Relaxed structures from a DFT study of SiICH2CHCH2 adsorbed on Ni/Si-terminated NiSi(010) (axes b < a < c)

They can include metastable forms and reference structures, such as a clean host or a free molecule. Learned potentials proposed many of the starting structures, and made any amorphous part.

A slab (C3H5INi40Si41), relaxed in rev-vdW-DF2 with the first 32 atoms held:
90
Lattice="11.2008 0 0 -5.6004 10.3126 0 0 0 22.5" pbc="T T F"
Ni 1.742 0.04 6
Ni 7.342 0.04 6
Si -0.473 0.931 6
Si 5.128 0.931 6
Ni 1.058 2.618 6
Ni 6.659 2.618 6
Si 3.273 3.509 6
Si 8.873 3.509 6
Ni 1.742 5.196 6
Ni 7.343 5.196 6
Si -0.473 6.087 6
Si 5.128 6.087 6
Ni 1.058 7.774 6
Ni 6.659 7.774 6
Si -2.328 8.666 6
Si 3.273 8.666 6
Si 2.328 1.647 7.682
Si 7.928 1.647 7.682
Ni -1.058 2.538 7.682
Ni 4.542 2.538 7.682
Si 0.473 4.225 7.682
Si 6.073 4.225 7.682
Ni -1.742 5.117 7.682
Ni 3.858 5.117 7.682
Si -3.273 6.803 7.682
Si 2.328 6.803 7.682
Ni -1.058 7.695 7.682
Ni 4.542 7.695 7.682
Si 0.473 9.382 7.682
Si 6.073 9.382 7.682
Ni -1.742 10.273 7.682
Ni 3.858 10.273 7.682
Si -0.47 0.961 9.346
Si 8.866 3.502 9.348
Si -0.461 6.072 9.333
Si 5.162 6.092 9.322
Ni 1.034 7.784 9.33
Si 3.226 8.686 9.307
Ni 1.762 0.052 9.353
Ni 7.323 0.059 9.376
Si 5.115 0.924 9.379
Ni 1.06 2.631 9.361
Ni 6.654 2.621 9.399
Si 3.265 3.5 9.354
Ni 1.731 5.202 9.384
Ni 7.353 5.204 9.354
Ni 6.684 7.796 9.375
Si -2.318 8.684 9.354
Ni 4.523 7.715 10.91
Si 2.355 1.618 11.035
Si 0.439 4.214 11.048
Si 6 4.239 10.993
Ni -1.73 5.096 11.003
Ni 3.849 5.138 10.963
Si 2.336 6.861 11.014
Ni -1.061 7.654 10.995
Si 0.474 9.321 11.05
Si 6.028 9.417 10.989
Ni 3.87 10.27 10.989
Si 7.98 1.659 11.054
Ni 4.522 2.525 11.071
Ni -1.09 2.552 11.066
Si -3.212 6.812 11.05
Ni -1.707 10.244 11.121
Ni 7.395 0.046 12.518
Ni 1.683 0.07 12.546
Ni 1.071 2.631 12.535
Ni 6.703 2.709 12.526
Ni 1.785 5.247 12.491
Ni 7.22 5.26 12.499
Ni 6.606 7.825 12.474
Si 5.303 0.939 12.63
Si 5.093 6.141 12.629
Si 3.248 8.6 12.645
Si -0.424 0.915 12.657
Si 3.182 3.511 12.655
Si -0.351 6.018 12.669
Ni 1.068 7.812 12.706
Si -2.448 8.664 12.734
Si 8.824 3.6 12.773
H -2.467 6.087 13.929
C -1.458 5.732 14.245
Si -0.624 8.2 14.198
C -1.578 4.205 14.458
H -0.603 3.732 14.658
H 8.939 3.963 15.289
I 4.839 0.278 15.395
C -1 6.698 15.354
H -0.075 6.362 15.849
H -1.778 6.882 16.113

A slab (C3H5INi40Si41), relaxed in rev-vdW-DF2 with the first 32 atoms held:
90
Lattice="11.2008 0 0 -5.6004 10.3126 0 0 0 22.5" pbc="T T F"
Ni 1.742 0.04 6
Ni 7.342 0.04 6
Si -0.473 0.931 6
Si 5.128 0.931 6
Ni 1.058 2.618 6
Ni 6.659 2.618 6
Si 3.273 3.509 6
Si 8.873 3.509 6
Ni 1.742 5.196 6
Ni 7.343 5.196 6
Si -0.473 6.087 6
Si 5.128 6.087 6
Ni 1.058 7.774 6
Ni 6.659 7.774 6
Si -2.328 8.666 6
Si 3.273 8.666 6
Si 2.328 1.647 7.682
Si 7.928 1.647 7.682
Ni -1.058 2.538 7.682
Ni 4.542 2.538 7.682
Si 0.473 4.225 7.682
Si 6.073 4.225 7.682
Ni -1.742 5.117 7.682
Ni 3.858 5.117 7.682
Si -3.273 6.803 7.682
Si 2.328 6.803 7.682
Ni -1.058 7.695 7.682
Ni 4.542 7.695 7.682
Si 0.473 9.382 7.682
Si 6.073 9.382 7.682
Ni -1.742 10.273 7.682
Ni 3.858 10.273 7.682
Ni 7.33 0.07 9.326
Si -0.459 0.96 9.334
Si 5.18 6.053 9.307
Si 3.221 8.698 9.289
Ni 1.774 0.047 9.35
Si 5.1 0.932 9.371
Ni 1.058 2.642 9.371
Ni 6.646 2.62 9.366
Si 3.255 3.49 9.355
Si 8.877 3.532 9.363
Ni 1.725 5.2 9.386
Ni 7.361 5.206 9.376
Si -0.485 6.098 9.374
Ni 1.03 7.794 9.38
Ni 6.702 7.78 9.364
Si -2.302 8.667 9.376
Ni 4.56 7.686 10.799
Si 2.328 1.605 11.049
Si 7.929 1.616 11.032
Ni -1.078 2.558 11.027
Si 6.011 4.2 11.012
Ni 3.859 5.1 10.979
Si 2.397 6.835 10.982
Si 0.487 9.407 11.03
Si 6.041 9.416 10.962
Ni 3.877 10.282 10.975
Ni 4.492 2.5 11.074
Si 0.434 4.261 11.092
Ni -1.709 5.161 11.095
Si -3.248 6.827 11.089
Ni -1.069 7.707 11.116
Ni -1.716 10.232 11.111
Ni 6.623 2.622 12.533
Ni 7.238 5.235 12.531
Ni 1.77 5.303 12.533
Ni 6.501 7.834 12.48
Ni 1.685 0.037 12.564
Ni 7.472 0.005 12.604
Ni 1.046 2.64 12.557
Si 8.702 3.506 12.567
Si 5.09 6.089 12.647
Ni 1.2 7.886 12.618
Si 3.429 8.56 12.605
Si -0.421 0.899 12.653
Si 3.149 3.518 12.664
Si 5.198 0.88 12.759
Si -0.34 6.228 12.829
Si -2.51 8.569 12.812
Si 0.373 9.384 14.167
H -2.211 5.663 14.424
C -1.387 6.394 14.437
C -1.947 7.827 14.55
H -2.915 7.786 15.087
H -0.755 6.155 15.311
C -1.003 8.756 15.318
I 7.674 0.245 15.68
H -1.527 9.653 15.687
H -0.55 8.244 16.184

A slab (C3H5INi40Si41), relaxed in rev-vdW-DF2 with the first 32 atoms held:
90
Lattice="11.2008 0 0 -5.6004 10.3126 0 0 0 22.5" pbc="T T F"
Ni 1.742 0.04 6
Ni 7.342 0.04 6
Si -0.473 0.931 6
Si 5.128 0.931 6
Ni 1.058 2.618 6
Ni 6.659 2.618 6
Si 3.273 3.509 6
Si 8.873 3.509 6
Ni 1.742 5.196 6
Ni 7.343 5.196 6
Si -0.473 6.087 6
Si 5.128 6.087 6
Ni 1.058 7.774 6
Ni 6.659 7.774 6
Si -2.328 8.666 6
Si 3.273 8.666 6
Si 2.328 1.647 7.682
Si 7.928 1.647 7.682
Ni -1.058 2.538 7.682
Ni 4.542 2.538 7.682
Si 0.473 4.225 7.682
Si 6.073 4.225 7.682
Ni -1.742 5.117 7.682
Ni 3.858 5.117 7.682
Si -3.273 6.803 7.682
Si 2.328 6.803 7.682
Ni -1.058 7.695 7.682
Ni 4.542 7.695 7.682
Si 0.473 9.382 7.682
Si 6.073 9.382 7.682
Ni -1.742 10.273 7.682
Ni 3.858 10.273 7.682
Si -0.421 0.896 9.307
Si 8.821 3.542 9.289
Ni 1.774 5.204 9.35
Ni 7.33 5.226 9.326
Si -0.458 6.116 9.334
Ni 1.76 0.05 9.377
Ni 7.325 0.044 9.386
Si 5.115 0.942 9.375
Ni 1.101 2.624 9.364
Ni 6.63 2.638 9.38
Si 3.298 3.511 9.375
Si 5.1 6.089 9.371
Ni 1.058 7.798 9.37
Ni 6.645 7.777 9.366
Si 3.255 8.646 9.355
Si -2.324 8.689 9.362
Ni -1.041 2.529 10.799
Si 7.997 1.678 10.982
Si 0.44 4.261 10.962
Si 6.086 4.251 11.029
Ni -1.724 5.125 10.975
Si -3.271 6.773 11.031
Si 2.327 6.762 11.049
Ni -1.078 7.715 11.025
Si 6.01 9.356 11.012
Ni 3.859 10.256 10.98
Ni 3.891 0.005 11.095
Si 2.352 1.671 11.09
Ni 4.531 2.551 11.115
Ni 3.883 5.076 11.111
Ni 4.491 7.657 11.075
Si 0.434 9.418 11.091
Ni 1.638 0.078 12.531
Ni 7.368 0.147 12.534
Ni 0.901 2.679 12.479
Ni 6.625 7.778 12.532
Si 10.691 0.934 12.646
Ni 6.799 2.731 12.617
Si 9.029 3.403 12.606
Ni 1.682 5.195 12.563
Ni 7.472 5.161 12.602
Ni 1.043 7.797 12.557
Si -2.497 8.662 12.568
Si -0.423 6.056 12.653
Si 3.146 8.675 12.665
Si 5.258 1.074 12.831
Si 3.091 3.416 12.811
Si 5.199 6.037 12.757
Si 5.973 4.231 14.165
H 3.381 0.515 14.422
C 4.208 1.243 14.437
C 3.651 2.677 14.55
H 2.683 2.638 15.085
H 4.836 1.002 15.313
C 4.596 3.606 15.317
H 4.073 4.503 15.685
I 7.674 5.407 15.677
H 5.049 3.093 16.184

A slab (C3H5INi40Si41), relaxed in rev-vdW-DF2 with the first 32 atoms held:
90
Lattice="11.2008 0 0 -5.6004 10.3126 0 0 0 22.5" pbc="T T F"
Ni 1.742 0.04 6
Ni 7.342 0.04 6
Si -0.473 0.931 6
Si 5.128 0.931 6
Ni 1.058 2.618 6
Ni 6.659 2.618 6
Si 3.273 3.509 6
Si 8.873 3.509 6
Ni 1.742 5.196 6
Ni 7.343 5.196 6
Si -0.473 6.087 6
Si 5.128 6.087 6
Ni 1.058 7.774 6
Ni 6.659 7.774 6
Si -2.328 8.666 6
Si 3.273 8.666 6
Si 2.328 1.647 7.682
Si 7.928 1.647 7.682
Ni -1.058 2.538 7.682
Ni 4.542 2.538 7.682
Si 0.473 4.225 7.682
Si 6.073 4.225 7.682
Ni -1.742 5.117 7.682
Ni 3.858 5.117 7.682
Si -3.273 6.803 7.682
Si 2.328 6.803 7.682
Ni -1.058 7.695 7.682
Ni 4.542 7.695 7.682
Si 0.473 9.382 7.682
Si 6.073 9.382 7.682
Ni -1.742 10.273 7.682
Ni 3.858 10.273 7.682
Ni 7.351 0.033 9.349
Si -0.442 0.907 9.327
Si 5.155 0.922 9.336
Ni 1.055 2.627 9.344
Si 3.249 3.511 9.325
Si 8.851 3.53 9.325
Si 5.143 6.136 9.333
Si 3.272 8.649 9.345
Ni 1.744 0.029 9.393
Ni 6.665 2.628 9.362
Ni 1.728 5.212 9.368
Ni 7.351 5.222 9.358
Si -0.474 6.119 9.358
Ni 1.051 7.802 9.398
Ni 6.668 7.801 9.361
Si -2.3 8.646 9.389
Ni -1.058 2.518 10.932
Ni 3.863 5.131 10.93
Si 7.969 1.615 11.012
Si 2.383 1.664 10.998
Ni 4.545 2.53 10.986
Si 0.416 4.237 11.027
Si 6.018 4.229 10.986
Ni -1.717 5.139 11.027
Si -3.246 6.82 11.038
Si 2.342 6.809 11.018
Ni 3.87 10.23 10.981
Ni -1.724 10.263 11.008
Ni 4.493 7.698 11.095
Si 0.464 9.399 11.086
Si 6.03 9.366 11.078
Ni -1.078 7.673 11.156
Ni 1.758 0.11 12.511
Ni 1.144 2.693 12.519
Ni 6.69 2.659 12.51
Ni 1.767 5.228 12.485
Ni 7.284 5.221 12.473
Si 5.195 0.941 12.624
Si -0.363 0.986 12.61
Si 8.832 3.564 12.57
Si 5.169 6.019 12.65
Ni 1.036 7.752 12.566
Ni 6.652 7.776 12.571
Ni 7.345 0.144 12.713
Si 3.284 3.554 12.654
Si -2.441 8.672 12.7
Si 3.107 8.652 12.709
Si -0.42 5.958 12.86
H -0.338 3.225 13.977
Si 8.98 1.007 14.077
C -1.357 3.616 14.215
C -1.179 5.128 14.492
H -2.146 5.617 14.712
C 9.221 2.605 15.208
I 4.206 8.937 15.242
H -0.492 5.318 15.336
H 8.231 2.933 15.565
H 9.866 2.397 16.078

A slab (C3H5INi40Si41), relaxed in rev-vdW-DF2 with the first 32 atoms held:
90
Lattice="11.2008 0 0 -5.6004 10.3126 0 0 0 22.5" pbc="T T F"
Ni 1.742 0.04 6
Ni 7.342 0.04 6
Si -0.473 0.931 6
Si 5.128 0.931 6
Ni 1.058 2.618 6
Ni 6.659 2.618 6
Si 3.273 3.509 6
Si 8.873 3.509 6
Ni 1.742 5.196 6
Ni 7.343 5.196 6
Si -0.473 6.087 6
Si 5.128 6.087 6
Ni 1.058 7.774 6
Ni 6.659 7.774 6
Si -2.328 8.666 6
Si 3.273 8.666 6
Si 2.328 1.647 7.682
Si 7.928 1.647 7.682
Ni -1.058 2.538 7.682
Ni 4.542 2.538 7.682
Si 0.473 4.225 7.682
Si 6.073 4.225 7.682
Ni -1.742 5.117 7.682
Ni 3.858 5.117 7.682
Si -3.273 6.803 7.682
Si 2.328 6.803 7.682
Ni -1.058 7.695 7.682
Ni 4.542 7.695 7.682
Si 0.473 9.382 7.682
Si 6.073 9.382 7.682
Ni -1.742 10.273 7.682
Ni 3.858 10.273 7.682
Si -0.461 0.954 9.33
Ni 1.078 2.64 9.347
Si 8.851 3.538 9.313
Ni 1.766 5.193 9.332
Ni 7.342 5.213 9.349
Si -0.454 6.091 9.342
Si 5.137 6.079 9.342
Si 3.252 8.678 9.348
Ni 1.748 0.052 9.381
Ni 7.318 0.053 9.401
Si 5.105 0.951 9.373
Ni 6.64 2.632 9.36
Si 3.3 3.496 9.382
Ni 1.053 7.789 9.379
Ni 6.668 7.77 9.395
Si -2.327 8.67 9.352
Ni -1.052 2.594 10.938
Si 5.966 9.379 10.941
Si 7.967 1.71 11.003
Si 0.505 4.242 11.03
Si 6.071 4.208 11.045
Ni -1.699 5.106 11.014
Ni 3.89 5.104 11.033
Si 2.339 6.748 11.018
Ni -1.068 7.684 11.037
Ni 4.516 7.66 11.02
Ni 3.859 10.301 11.014
Si 2.331 1.678 11.064
Ni 4.516 2.522 11.144
Si -3.217 6.783 11.058
Si 0.392 9.407 11.059
Ni -1.77 10.285 11.057
Ni 1.573 0.053 12.518
Ni 7.359 0.119 12.47
Ni 1.055 7.796 12.514
Si -0.509 1.051 12.638
Ni 6.698 2.646 12.58
Ni 1.052 2.676 12.597
Ni 1.754 5.23 12.616
Ni 7.362 5.205 12.577
Ni 6.63 7.833 12.551
Si 3.134 8.661 12.563
Si 3.22 3.527 12.745
Si 8.852 3.464 12.699
Si -0.377 6.045 12.658
Si 5.236 6.045 12.677
Si -2.355 8.72 12.667
Si 5.204 0.885 12.792
C 4.363 0.295 14.425
Si -4.47 9.119 14.377
H 3.489 0.963 14.547
C -1.723 9.141 14.471
H -0.887 8.47 14.728
H 5.053 0.496 15.264
C -2.9 8.958 15.452
I 4.682 9.313 15.813
H -2.912 7.945 15.893
H -2.883 9.686 16.279
